Relaxed structures from a DFT study of interstitial Cu at the extrinsic stacking fault on (111) in GaAs (F-43m)

They can include metastable forms, forms that only their symmetry keeps from distorting, and reference structures, such as a clean host or a free molecule. Many lattices were held, and may come from another functional. Learned potentials proposed many of the starting structures, and made any amorphous part.

A periodic cell with the fault and a point defect at one site (84 As, 1 Cu and 84 Ga atoms, charge +1), relaxed in r2SCAN:
169
Lattice="12.0318 -6.9465 0 0 13.8931 0 0 0 22.9622" pbc="T T T"
As 6.015 -3.471 2.432
As 10.027 -3.472 2.436
As 0 0.001 2.433
As 4.01 0.002 2.433
As 8.02 0.002 2.433
As 2.005 3.474 2.433
As 6.015 3.475 2.436
As 10.027 3.475 2.433
As 0 6.947 2.433
As 4.01 6.947 2.433
As 8.022 6.948 2.433
As 2.005 10.421 2.436
Ga 8.019 -4.629 3.245
Ga 2.005 -1.155 3.247
Ga 6.016 -1.156 3.245
Ga 10.026 -1.155 3.245
Ga 0.001 2.316 3.247
Ga 4.01 2.317 3.247
Ga 8.022 2.317 3.245
Ga 2.005 5.79 3.245
Ga 6.017 5.792 3.245
Ga 10.027 5.79 3.245
Ga -0.001 9.262 3.245
Ga 4.011 9.262 3.245
As 8.018 -4.63 5.701
As 2.005 -1.157 5.705
As 6.017 -1.157 5.701
As 10.025 -1.154 5.702
As -0.001 2.317 5.705
As 4.01 2.317 5.706
As 8.024 2.317 5.702
As 12.03 2.314 5.702
As 2.005 5.792 5.701
As 6.017 5.793 5.702
As 10.024 5.789 5.701
As 4.012 9.261 5.702
Ga 4.013 -2.317 6.514
Ga 8.023 -2.315 6.519
Ga 12.03 -2.31 6.514
Ga 2.005 1.159 6.522
Ga 6.019 1.159 6.514
Ga 10.027 1.159 6.527
Ga 4.012 4.636 6.514
Ga 8.019 4.631 6.519
Ga 12.029 4.63 6.514
Ga 2.005 8.108 6.519
Ga 6.016 8.106 6.527
Ga 10.023 8.105 6.514
As 8.023 -2.316 8.992
As 12.028 -2.305 8.986
As 2.004 1.158 9.009
As 6.025 1.157 8.986
As 10.025 1.158 9.003
As 4.013 4.641 8.986
As 8.018 4.631 8.993
As 12.024 4.624 8.986
As 2.004 8.107 8.993
As 6.015 8.105 9.002
As 10.016 8.103 8.986
As 4.017 11.571 8.986
Ga 8.018 -4.627 9.815
Ga 12.013 -4.62 9.785
Ga 6.016 -1.157 9.796
Ga 10.022 -1.157 9.815
Ga 4.026 2.326 9.785
Ga 8.022 2.32 9.815
Ga 2.004 5.79 9.796
Ga 6.018 5.789 9.815
Ga 10.024 5.789 9.796
Ga 0.001 9.259 9.815
Ga 4.007 9.259 9.815
Ga 2.004 12.715 9.785
As 11.958 -4.588 12.254
As 6.054 -1.179 12.253
As 10.027 -1.151 12.274
As 8.025 2.312 12.274
As 12.024 2.314 12.274
As 4.081 2.357 12.254
As 2.005 5.833 12.253
As 6.013 5.796 12.274
As 9.988 5.768 12.253
As 4.015 9.261 12.274
As 8.015 9.258 12.274
As 2.005 12.651 12.254
Cu 2.003 1.156 12.431
Ga 4.098 -0.052 13.133
Ga 8.029 0.006 13.116
Ga 12.022 0.004 13.115
Ga 10.025 3.464 13.116
Ga 2.002 3.576 13.133
Ga 11.942 6.896 13.134
Ga 4.018 6.952 13.116
Ga 8.012 6.952 13.116
Ga 6.014 10.411 13.115
Ga 9.951 -3.431 13.168
Ga 6.087 3.515 13.167
Ga 2.003 10.335 13.169
As 6.015 -3.472 15.579
As 10.018 -3.468 15.611
As 4.02 -0.005 15.586
As 8.02 0.002 15.581
As 2.005 3.486 15.586
As 6.022 3.479 15.61
As 10.026 3.474 15.581
As -0.001 6.947 15.579
As 4.01 6.947 15.581
As 8.021 6.948 15.581
As 12.021 6.942 15.586
As 2.004 10.412 15.611
Ga 2.005 -1.155 16.4
Ga 6.026 -1.163 16.415
Ga 10.026 -1.145 16.414
Ga 0.001 2.316 16.4
Ga 4.01 2.316 16.4
Ga 8.03 2.312 16.414
Ga 12.022 2.31 16.414
Ga 2.005 5.802 16.415
Ga 6.016 5.801 16.414
Ga 10.016 5.784 16.415
Ga 4.02 9.258 16.414
Ga 8.011 9.258 16.414
As 8.018 -4.63 18.861
As 2.005 -1.155 18.851
As 6.017 -1.157 18.861
As 10.025 -1.154 18.861
As 0 2.317 18.851
As 4.009 2.317 18.851
As 8.023 2.316 18.861
As 12.029 2.315 18.861
As 2.005 5.793 18.861
As 6.016 5.793 18.861
As 10.024 5.789 18.861
As 4.012 9.262 18.861
Ga 10.026 -5.786 19.673
Ga 4.01 -2.314 19.673
Ga 8.022 -2.315 19.677
Ga 2.005 1.16 19.671
Ga 6.015 1.16 19.673
Ga 10.026 1.159 19.682
Ga -0.001 4.633 19.673
Ga 4.011 4.633 19.673
Ga 8.019 4.632 19.677
Ga 2.005 8.108 19.677
Ga 6.015 8.106 19.682
Ga 0 11.579 19.673
As 10.027 -5.787 22.125
As 4.009 -2.313 22.125
As 8.021 -2.314 22.128
As 2.005 1.159 22.123
As 6.014 1.16 22.125
As 10.026 1.159 22.131
As 0 4.631 22.125
As 4.01 4.631 22.125
As 8.02 4.632 22.128
As 2.005 8.106 22.128
As 6.016 8.106 22.131
As 0.001 11.579 22.125
Ga 6.015 -3.47 22.941
Ga 10.027 -3.472 22.943
Ga 0 0.002 22.94
Ga 4.01 0.002 22.941
Ga 8.02 0.002 22.941
Ga 2.005 3.474 22.94
Ga 6.015 3.475 22.944
Ga 10.027 3.476 22.941
Ga 0 6.947 22.941
Ga 4.01 6.947 22.941
Ga 8.022 6.948 22.941
Ga 2.005 10.422 22.943

A periodic cell with the fault and a point defect at one site (84 As, 1 Cu and 84 Ga atoms, charge +1), relaxed in r2SCAN:
169
Lattice="12.0318 -6.9465 0 0 13.8931 0 0 0 22.9622" pbc="T T T"
As 6.02 -3.473 2.431
As 10.015 -3.468 2.418
As 4.014 -0.004 2.427
As 8.019 0.002 2.429
As 12.03 0.004 2.426
As 2.039 3.493 2.407
As 6.024 3.476 2.424
As 10.029 3.476 2.432
As 8.018 6.944 2.429
As 4.017 6.952 2.424
As 2.007 10.416 2.428
As -0.001 13.881 2.417
Ga 0.026 2.329 3.114
Ga 6.018 -1.16 3.246
Ga 10.026 -1.152 3.234
Ga 4.028 2.31 3.232
Ga 8.025 2.317 3.246
Ga 2.01 5.807 3.232
Ga 6.014 5.787 3.248
Ga 10.019 5.79 3.248
Ga 0 9.264 3.246
Ga 4.014 9.264 3.246
Ga 8.018 9.254 3.248
Ga 2.009 12.732 3.233
As 11.986 -4.658 5.598
As 6.008 -1.159 5.704
As 9.98 -1.145 5.697
As 4.031 2.315 5.69
As 8.018 2.316 5.704
As 12.027 2.307 5.704
As 2.015 5.804 5.69
As 6.006 5.782 5.706
As 10.012 5.78 5.707
As 4.01 9.256 5.704
As 8.007 9.252 5.707
As 1.994 12.685 5.697
Ga 7.996 -2.333 6.535
Ga 12.004 -2.235 6.456
Ga 2.065 1.09 6.456
Ga 6.026 1.151 6.537
Ga 10.019 1.168 6.536
Ga 4.004 4.626 6.535
Ga 8.008 4.625 6.536
Ga 12.005 4.615 6.535
Ga 2.005 8.114 6.537
Ga 6.004 8.094 6.537
Ga 10.003 8.09 6.53
Ga 4.017 11.563 6.536
Cu 0.757 2.745 7.786
As 7.991 -2.333 9
As 6.021 1.156 9.006
As 10.022 1.154 9.004
As 4.012 4.63 9.004
As 8.012 4.625 9.005
As 12.002 4.61 9.001
As 0.002 4.674 9.049
As 2.007 8.106 9.006
As 6.007 8.098 9.005
As 10.012 8.094 9.019
As 4.007 11.573 9.004
As 2.048 1.132 9.052
Ga 6.001 -1.153 9.838
Ga 9.957 -1.152 9.831
Ga 8.02 2.314 9.835
Ga 12.029 2.297 9.838
Ga 6.016 5.788 9.836
Ga 10.009 5.774 9.841
Ga 4.009 9.259 9.835
Ga 8.002 9.252 9.84
Ga 1.977 12.667 9.831
Ga 4.042 2.332 9.853
Ga 2.036 5.804 9.852
Ga 11.964 -4.674 10.006
As 2.006 -1.159 12.28
As 6.016 -1.158 12.285
As 10.027 -1.158 12.279
As 4.023 2.317 12.297
As 8.023 2.315 12.283
As 2.013 5.798 12.296
As 6.016 5.788 12.285
As 10.021 5.785 12.288
As 0 9.262 12.285
As 4.011 9.262 12.283
As 8.016 9.259 12.287
As 0.005 2.318 12.393
Ga 9.998 -3.461 13.132
Ga 4.013 -0.002 13.111
Ga 8.019 0.003 13.11
Ga 2.039 3.493 13.131
Ga 6.026 3.477 13.118
Ga 10.025 3.469 13.112
Ga 0 6.949 13.109
Ga 8.018 6.944 13.115
Ga 12.029 6.915 13.131
Ga 4.019 6.952 13.118
Ga 2.007 10.416 13.11
Ga 6.011 10.42 13.11
As 10.02 -3.47 15.59
As 4.008 -0.001 15.576
As 8.02 0 15.575
As 12.03 -0.001 15.574
As 2.01 3.476 15.59
As 6.018 3.475 15.581
As 10.026 3.472 15.577
As 4.013 6.947 15.581
As 8.022 6.947 15.579
As 2.005 10.418 15.575
As 6.014 10.419 15.575
As 0 13.886 15.59
Ga 6.015 -1.158 16.393
Ga 10.025 -1.152 16.4
Ga -0.001 2.315 16.395
Ga 4.016 2.314 16.399
Ga 8.022 2.315 16.397
Ga 2.005 5.795 16.399
Ga 6.018 5.79 16.398
Ga 10.023 5.785 16.4
Ga -0.001 9.261 16.393
Ga 4.011 9.263 16.396
Ga 8.015 9.261 16.4
Ga 2.008 12.731 16.4
As 6.014 -1.158 18.845
As -0.001 2.315 18.848
As 4.012 2.315 18.849
As 8.021 2.315 18.849
As 2.004 5.791 18.85
As 6.018 5.79 18.848
As -0.001 9.26 18.846
As 4.01 9.262 18.849
As 10.025 -1.155 18.851
As 10.025 5.787 18.85
As 8.019 9.262 18.85
As 2.006 12.733 18.851
Ga 10.025 -5.789 19.66
Ga 4.012 -2.317 19.664
Ga 8.019 -2.314 19.659
Ga 2.006 1.157 19.659
Ga 6.017 1.157 19.663
Ga 10.026 1.16 19.664
Ga -0.001 4.632 19.66
Ga 4.013 4.633 19.656
Ga 8.021 4.63 19.664
Ga 2.005 8.106 19.663
Ga 6.015 8.105 19.663
Ga 0 11.575 19.659
As 8.016 -2.312 22.114
As 2.005 1.157 22.115
As 6.015 1.157 22.118
As 10.025 1.16 22.12
As -0.001 4.632 22.116
As 4.018 4.636 22.11
As 8.023 4.631 22.119
As 2.005 8.104 22.118
As 6.016 8.106 22.119
As 10.024 8.104 22.116
As 0 11.573 22.114
As 4.011 11.576 22.12
Ga 6.016 -3.473 22.934
Ga 10.021 -3.471 22.92
Ga 4.011 -0.001 22.929
Ga 8.02 0.001 22.933
Ga 2.013 3.478 22.91
Ga 6.019 3.473 22.929
Ga 10.027 3.474 22.935
Ga -0.001 6.948 22.929
Ga 4.012 6.949 22.929
Ga 8.02 6.946 22.932
Ga 2.005 10.419 22.932
Ga -0.001 13.888 22.919

A periodic cell with the fault and a point defect at one site (84 As, 1 Cu and 84 Ga atoms, charge +1), relaxed in r2SCAN:
169
Lattice="12.0318 -6.9465 0 0 13.8931 0 0 0 22.9622" pbc="T T T"
Ga 3.997 -0.028 0.007
Ga 8.128 -0.024 0.009
Ga 1.974 3.476 0.007
Ga 4.042 7.053 0.009
Ga 6.067 3.504 0.073
As 6.015 -3.474 2.443
As 10.024 -3.475 2.444
As 0 0.001 2.441
As 12.03 0.001 2.444
As 10.029 3.476 2.445
As 8.024 6.949 2.445
As 2.001 10.419 2.444
As 4.004 -0.007 2.454
As 8.023 0 2.452
As 1.995 3.473 2.454
As 6.007 3.47 2.492
As 4.011 6.951 2.452
Ga 8.02 -4.629 3.266
Ga 12.024 -4.634 3.27
Ga 6.014 -1.162 3.264
Ga 10.031 -1.163 3.269
Ga 3.99 2.305 3.274
Ga 8.034 2.314 3.272
Ga 2 5.791 3.264
Ga 6.021 5.802 3.272
Ga 10.029 5.791 3.264
Ga 0 9.262 3.266
Ga 4.008 9.27 3.269
Ga 1.997 12.731 3.27
As 8.02 -4.631 5.716
As 12.029 -4.632 5.719
As 6.017 -1.157 5.715
As 10.027 -1.159 5.718
As 4.007 2.314 5.722
As 8.023 2.315 5.721
As 2.006 5.791 5.715
As 6.016 5.792 5.721
As 10.028 5.79 5.715
As -0.001 9.262 5.716
As 4.009 9.264 5.718
As 2.003 12.735 5.719
Ga 10.025 -5.789 6.54
Ga 4.01 -2.313 6.539
Ga 8.022 -2.316 6.538
Ga 2.002 1.157 6.542
Ga 6.016 1.157 6.539
Ga 10.029 1.157 6.541
Ga 0.001 4.631 6.539
Ga 4.01 4.633 6.539
Ga 8.024 4.633 6.539
Ga 2.005 8.106 6.539
Ga 6.016 8.108 6.54
Ga -0.001 11.577 6.541
As 4.01 -2.315 9.006
As 8.021 -2.315 9.005
As 2.004 1.158 9.008
As 6.016 1.158 9.005
As 10.028 1.157 9.006
As 0 4.631 9.006
As 4.01 4.631 9.005
As 8.021 4.631 9.005
As 12.03 4.631 9.007
As 2.005 8.105 9.006
As 6.015 8.107 9.006
As 10.025 8.104 9.006
Ga 8.021 -4.63 9.822
Ga 12.029 -4.632 9.822
Ga 6.015 -1.158 9.82
Ga 10.026 -1.159 9.821
Ga 4.01 2.315 9.821
Ga 8.023 2.315 9.819
Ga 2.004 5.789 9.821
Ga 6.015 5.791 9.819
Ga 10.025 5.789 9.823
Ga 0 9.262 9.823
Ga 4.009 9.263 9.821
Ga 2.003 12.735 9.822
As 8.022 -4.63 12.274
As 12.029 -4.632 12.274
As 6.016 -1.159 12.273
As 10.026 -1.158 12.274
As 4.011 2.316 12.275
As 8.025 2.314 12.271
As 2.003 5.791 12.274
As 6.016 5.794 12.272
As 10.025 5.789 12.275
As 0.001 9.264 12.275
As 4.009 9.263 12.274
As 2.003 12.735 12.275
Ga 10.026 -3.472 13.094
Ga 4.01 -0.003 13.086
Ga 8.02 -0.001 13.091
Ga 12.029 0.002 13.091
Ga 2.001 3.475 13.086
Ga 6.021 3.477 13.077
Ga 10.027 3.474 13.093
Ga 4.008 6.947 13.092
Ga 8.021 6.948 13.093
Ga 12.03 6.946 13.094
Ga 2.005 10.42 13.094
Ga 6.015 10.418 13.091
As 10.029 -3.472 15.565
As 4.009 -0.008 15.562
As 8.023 -0.003 15.565
As 12.029 0.004 15.563
As 1.997 3.476 15.562
As 6.046 3.491 15.552
As 10.032 3.475 15.565
As 12.027 6.944 15.567
As 4.008 6.95 15.565
As 8.024 6.952 15.565
As 2.007 10.423 15.566
As 6.016 10.416 15.562
Ga 4.036 2.33 16.282
Ga 8.025 -4.627 16.382
Ga 12.027 -4.637 16.385
Ga 6.019 -1.163 16.371
Ga 10.029 -1.159 16.383
Ga 8.035 2.31 16.378
Ga 2.002 5.794 16.372
Ga 6.017 5.804 16.378
Ga 10.022 5.787 16.389
Ga 0.005 9.264 16.383
Ga 4.01 9.266 16.383
Ga 1.997 12.736 16.386
As 12.012 -4.638 18.842
As 6 -1.207 18.832
As 10.019 -1.16 18.841
As 3.967 2.293 18.775
As 8.03 2.311 18.837
As 12.029 2.317 18.84
As 1.954 5.802 18.832
As 6.016 5.801 18.837
As 10.011 5.781 18.848
As 4.003 9.258 18.841
As 8.02 9.261 18.84
As 1.988 12.723 18.843
Ga 6.063 1.085 19.611
Ga 3.971 4.711 19.611
Ga 8.026 -2.323 19.664
Ga 12.007 -2.331 19.673
Ga 1.97 1.138 19.659
Ga 10.035 1.151 19.657
Ga 8.007 4.624 19.67
Ga 12.016 4.626 19.667
Ga 1.999 8.114 19.665
Ga 6.014 8.117 19.657
Ga 10.013 8.095 19.667
Ga 3.984 11.565 19.674
Cu 4.776 2.759 20.995
As 10.034 -5.788 22.122
As 8.025 -2.316 22.12
As 12.017 -2.315 22.126
As 2.016 1.165 22.121
As 10.063 1.178 22.113
As 8.033 4.639 22.129
As 2.005 8.109 22.121
As 6.051 8.128 22.113
As 0.003 11.585 22.123
As 4.003 11.566 22.126
As 6.05 1.093 22.172
As 3.97 4.696 22.172
Ga 6.018 -3.456 22.956
Ga 10.023 -3.48 22.955
Ga 0.003 0.003 22.951
Ga 10.039 3.485 22.958
Ga 0.014 6.941 22.956
Ga 8.037 6.953 22.958
Ga 1.996 10.421 22.955

A periodic cell with the fault and a point defect at one site (84 As, 1 Cu and 84 Ga atoms, charge +1), relaxed in r2SCAN:
169
Lattice="12.0318 -6.9465 0 0 13.8931 0 0 0 22.9622" pbc="T T T"
Ga 9.955 -3.56 0.003
Ga 12.017 0.017 0.003
Ga 6.087 3.387 0.003
Ga 4.026 6.965 0.003
Ga 2.006 3.405 0.071
As 10.024 -3.483 2.447
As 4.009 -0.012 2.441
As 8.02 -0.007 2.441
As 12.027 0.001 2.45
As 6.017 3.463 2.447
As 10.026 3.469 2.441
As 4.014 6.947 2.45
As 8.021 6.939 2.441
As 2.005 10.41 2.439
As 6.015 10.415 2.441
As 0 13.882 2.442
As 2.005 3.475 2.489
Ga 12.022 -4.649 3.269
Ga 6.017 -1.166 3.263
Ga 10.023 -1.162 3.261
Ga 4.019 2.297 3.269
Ga 8.028 2.307 3.266
Ga 2.004 5.805 3.27
Ga 6.019 5.784 3.261
Ga 10.025 5.781 3.263
Ga -0.001 9.263 3.267
Ga 4.011 9.263 3.267
Ga 8.014 9.253 3.265
Ga 2.005 12.724 3.262
As 12.029 -4.64 5.717
As 6.016 -1.166 5.713
As 10.025 -1.167 5.712
As 4.012 2.306 5.718
As 8.022 2.307 5.715
As 2.005 5.784 5.718
As 6.016 5.779 5.712
As 10.026 5.781 5.713
As 0 9.256 5.716
As 4.01 9.256 5.716
As 8.019 9.253 5.715
As 2.005 12.725 5.712
Ga 8.02 -2.324 6.536
Ga 2.005 1.147 6.536
Ga 6.018 1.148 6.537
Ga 10.028 1.149 6.536
Ga -0.001 4.624 6.535
Ga 4.012 4.623 6.535
Ga 8.022 4.622 6.536
Ga 2.005 8.1 6.539
Ga 6.015 8.095 6.536
Ga 10.024 8.094 6.537
Ga 0 11.571 6.537
Ga 4.011 11.571 6.537
As 8.02 -2.325 9.002
As 2.005 1.148 9.002
As 6.017 1.148 9.002
As 10.027 1.149 9.003
As -0.001 4.622 9.002
As 4.01 4.622 9.002
As 8.021 4.622 9.002
As 2.005 8.096 9.005
As 6.015 8.095 9.003
As 10.024 8.094 9.003
As 0 11.57 9.003
As 4.01 11.57 9.003
Ga 12.029 -4.641 9.815
Ga 6.015 -1.167 9.819
Ga 10.025 -1.167 9.818
Ga 4.011 2.305 9.815
Ga 8.021 2.307 9.818
Ga 2.004 5.779 9.817
Ga 6.015 5.78 9.818
Ga 10.026 5.779 9.819
Ga -0.001 9.254 9.819
Ga 4.01 9.254 9.819
Ga 8.02 9.253 9.818
Ga 2.004 12.726 9.819
As 12.028 -4.642 12.268
As 6.016 -1.167 12.272
As 10.025 -1.165 12.271
As 4.015 2.305 12.267
As 8.022 2.308 12.271
As 2.005 5.78 12.272
As 6.018 5.782 12.271
As 10.026 5.78 12.271
As 0.001 9.257 12.272
As 4.01 9.257 12.272
As 8.021 9.255 12.27
As 2.005 12.728 12.272
Ga 10.025 -3.48 13.088
Ga 4.011 -0.01 13.089
Ga 8.019 -0.007 13.088
Ga 12.029 -0.005 13.082
Ga 2.005 3.458 13.073
Ga 6.017 3.466 13.087
Ga 10.026 3.465 13.091
Ga 4.013 6.941 13.083
Ga 8.023 6.94 13.088
Ga 2.005 10.414 13.093
Ga 6.016 10.411 13.09
Ga -0.001 13.883 13.089
As 2.005 3.431 15.548
As 10.022 -3.479 15.561
As 4.013 -0.012 15.561
As 8.016 -0.005 15.559
As 12.026 -0.001 15.558
As 6.02 3.468 15.561
As 10.028 3.464 15.562
As 4.017 6.945 15.559
As 8.026 6.942 15.559
As 12.029 6.935 15.561
As 2.005 10.42 15.566
As 6.015 10.411 15.561
Ga 2.005 5.752 16.28
Ga 12.019 -4.646 16.373
Ga 2.005 -1.158 16.386
Ga 6.017 -1.169 16.379
Ga 10.021 -1.163 16.367
Ga 4.024 2.3 16.373
Ga 8.025 2.309 16.379
Ga 6.023 5.784 16.367
Ga 10.026 5.778 16.379
Ga 0.004 9.263 16.383
Ga 4.008 9.263 16.382
Ga 8.018 9.255 16.379
As 8.022 -4.63 18.837
As 12.021 -4.645 18.832
As 6.014 -1.164 18.836
As 2.005 -1.146 18.845
As 9.988 -1.125 18.828
As 4.022 2.302 18.832
As 8.02 2.316 18.837
As 12.03 2.329 18.84
As 2.006 5.831 18.77
As 6.057 5.822 18.827
As 10.029 5.783 18.837
As 4.013 9.276 18.839
Ga 11.94 -2.328 19.602
Ga 4.105 4.62 19.601
Ga 4.008 -2.306 19.664
Ga 8.011 -2.322 19.662
Ga 6.028 1.145 19.654
Ga 2.006 1.168 19.667
Ga 10.029 1.182 19.672
Ga 8.034 4.624 19.662
Ga 2.006 8.138 19.657
Ga 6.014 8.129 19.671
Ga 10.015 8.092 19.654
Ga 0.004 11.587 19.665
Cu 2.006 4.843 20.965
As 8.018 -2.326 22.118
As 2.005 1.135 22.126
As 6.018 1.109 22.11
As 10.02 1.161 22.124
As 8.024 4.62 22.118
As 2.005 8.085 22.118
As 6.023 8.108 22.124
As 10.024 8.055 22.11
As 0.004 11.563 22.12
As 4.007 11.563 22.119
As 11.96 -2.321 22.165
As 4.083 4.628 22.165
Ga 2.005 10.408 22.948
Ga 4.008 -0.025 22.954
Ga 8.033 -0.018 22.953
Ga 10.031 3.472 22.952
Ga 8.009 6.928 22.953
Ga 6.012 10.419 22.952
Ga 0.003 13.869 22.955

A periodic cell with the fault and a point defect at one site (84 As, 1 Cu and 84 Ga atoms, charge +1), relaxed in r2SCAN:
169
Lattice="12.0318 -6.9465 0 0 13.8931 0 0 0 22.9622" pbc="T T T"
As 6.016 -3.472 2.427
As 10.025 -3.472 2.432
As 0 -0.001 2.431
As 4.011 -0.001 2.432
As 8.023 0 2.434
As 12.03 0.002 2.431
As 2.005 3.474 2.43
As 6.017 3.474 2.431
As 10.025 3.474 2.428
As 4.012 6.948 2.431
As 8.02 6.947 2.433
As 2.005 10.422 2.433
Ga 8.019 -4.63 3.242
Ga 2.005 -1.155 3.247
Ga 6.017 -1.158 3.244
Ga 10.028 -1.158 3.248
Ga -0.001 2.315 3.238
Ga 4.012 2.316 3.238
Ga 8.022 2.316 3.244
Ga 12.03 2.318 3.242
Ga 2.005 5.791 3.238
Ga 6.015 5.789 3.247
Ga 10.026 5.788 3.242
Ga 4.012 9.265 3.242
As 8.016 -4.628 5.701
As 12.031 -4.632 5.699
As 2.006 -1.157 5.709
As 6.017 -1.16 5.703
As 10.028 -1.157 5.71
As 4.012 2.316 5.699
As 8.024 2.317 5.703
As 12.027 2.321 5.701
As 2.006 5.792 5.699
As 6.016 5.79 5.709
As 10.025 5.785 5.701
As 4.014 9.267 5.7
Ga 4.013 -2.313 6.527
Ga 8.022 -2.315 6.527
Ga 2.006 1.163 6.511
Ga 6.019 1.158 6.509
Ga 10.028 1.159 6.527
Ga 0.007 4.628 6.51
Ga 4.007 4.63 6.51
Ga 8.021 4.63 6.527
Ga 2.005 8.112 6.501
Ga 6.014 8.106 6.526
Ga 10.021 8.103 6.502
Ga -0.001 11.581 6.527
As 4.012 -2.31 8.999
As 8.022 -2.314 9
As 12.026 -2.311 8.998
As 2.001 1.149 8.997
As 6.047 1.141 8.986
As 10.026 1.157 9
As 4.015 4.64 8.997
As 8.018 4.629 8.999
As 12.029 4.637 8.999
As 6.011 8.104 8.999
As 9.974 8.079 8.979
As 2.002 8.167 8.978
Ga 11.949 -4.683 9.789
Ga 8.001 -4.62 9.834
Ga 6.016 -1.168 9.833
Ga 10.012 -1.15 9.84
Ga 4.067 2.282 9.803
Ga 8.031 2.322 9.833
Ga 12.012 2.329 9.834
Ga 6.029 5.797 9.839
Ga 10.023 5.772 9.834
Ga 2.01 5.892 9.787
Ga 4.025 9.275 9.834
Ga 2.005 12.719 9.839
Cu 1.947 3.517 10.659
As 8.022 -4.631 12.282
As 12.028 -4.635 12.282
As 6.017 -1.158 12.282
As 10.017 -1.153 12.285
As 4.017 2.312 12.288
As 8.023 2.316 12.282
As 2.007 5.794 12.281
As 6.028 5.793 12.284
As 10.028 5.788 12.282
As 0.001 9.261 12.283
As 4.012 9.261 12.282
As 2.008 12.723 12.284
Ga 6.017 -3.474 13.113
Ga 10.015 -3.459 13.111
Ga 4.007 -0.019 13.114
Ga 8.012 0.005 13.117
Ga 12.013 0.002 13.11
Ga 6.031 3.486 13.112
Ga 10.027 3.472 13.114
Ga 4.032 6.949 13.111
Ga 8.031 6.951 13.116
Ga 2.006 10.409 13.116
Ga 0.008 13.872 13.11
Ga 2.011 3.469 13.208
As 6.017 -3.473 15.576
As 10.024 -3.472 15.576
As 4.012 -0.003 15.577
As 8.022 0 15.579
As 2.005 3.474 15.637
As 6.019 3.474 15.575
As 10.027 3.473 15.578
As -0.001 6.948 15.574
As 4.014 6.948 15.575
As 8.022 6.947 15.579
As 2.006 10.419 15.579
As 0 13.89 15.574
Ga 12.013 -4.642 16.408
Ga 2.005 -1.159 16.401
Ga 6.019 -1.16 16.4
Ga 10.027 -1.157 16.4
Ga 4.03 2.305 16.408
Ga 8.024 2.315 16.4
Ga 2.006 5.812 16.408
Ga 6.018 5.789 16.4
Ga 10.026 5.787 16.399
Ga 0 9.264 16.399
Ga 4.012 9.265 16.399
Ga 8.019 9.261 16.399
As 8.021 -4.631 18.85
As 12.029 -4.633 18.857
As 6.016 -1.158 18.851
As 10.026 -1.158 18.85
As 4.013 2.314 18.857
As 8.021 2.315 18.851
As 2.005 5.791 18.857
As 6.016 5.789 18.85
As 10.027 5.789 18.85
As 0 9.261 18.85
As 4.011 9.262 18.85
As 2.005 12.734 18.851
Ga 4.011 -2.316 19.666
Ga 8.021 -2.316 19.666
Ga 12.03 -2.315 19.668
Ga 2.006 1.155 19.668
Ga 6.02 1.156 19.671
Ga 10.026 1.158 19.667
Ga 4.013 4.632 19.668
Ga 8.022 4.631 19.666
Ga 2.006 8.108 19.671
Ga 6.016 8.105 19.666
Ga 10.023 8.102 19.671
Ga 0 11.577 19.666
As 10.025 -5.789 22.125
As 4.01 -2.315 22.12
As 8.021 -2.315 22.121
As 2.005 1.157 22.122
As 6.017 1.157 22.125
As 10.026 1.158 22.121
As -0.001 4.631 22.122
As 4.01 4.631 22.122
As 8.021 4.632 22.121
As 2.005 8.106 22.125
As 6.016 8.104 22.12
As 0 11.577 22.121
Ga 6.016 -3.473 22.933
Ga 10.026 -3.473 22.937
Ga 0 -0.001 22.936
Ga 4.01 -0.001 22.937
Ga 8.023 -0.001 22.939
Ga 2.005 3.474 22.935
Ga 6.017 3.474 22.936
Ga 10.026 3.473 22.935
Ga -0.001 6.947 22.936
Ga 4.011 6.947 22.936
Ga 8.02 6.946 22.938
Ga 2.005 10.422 22.938
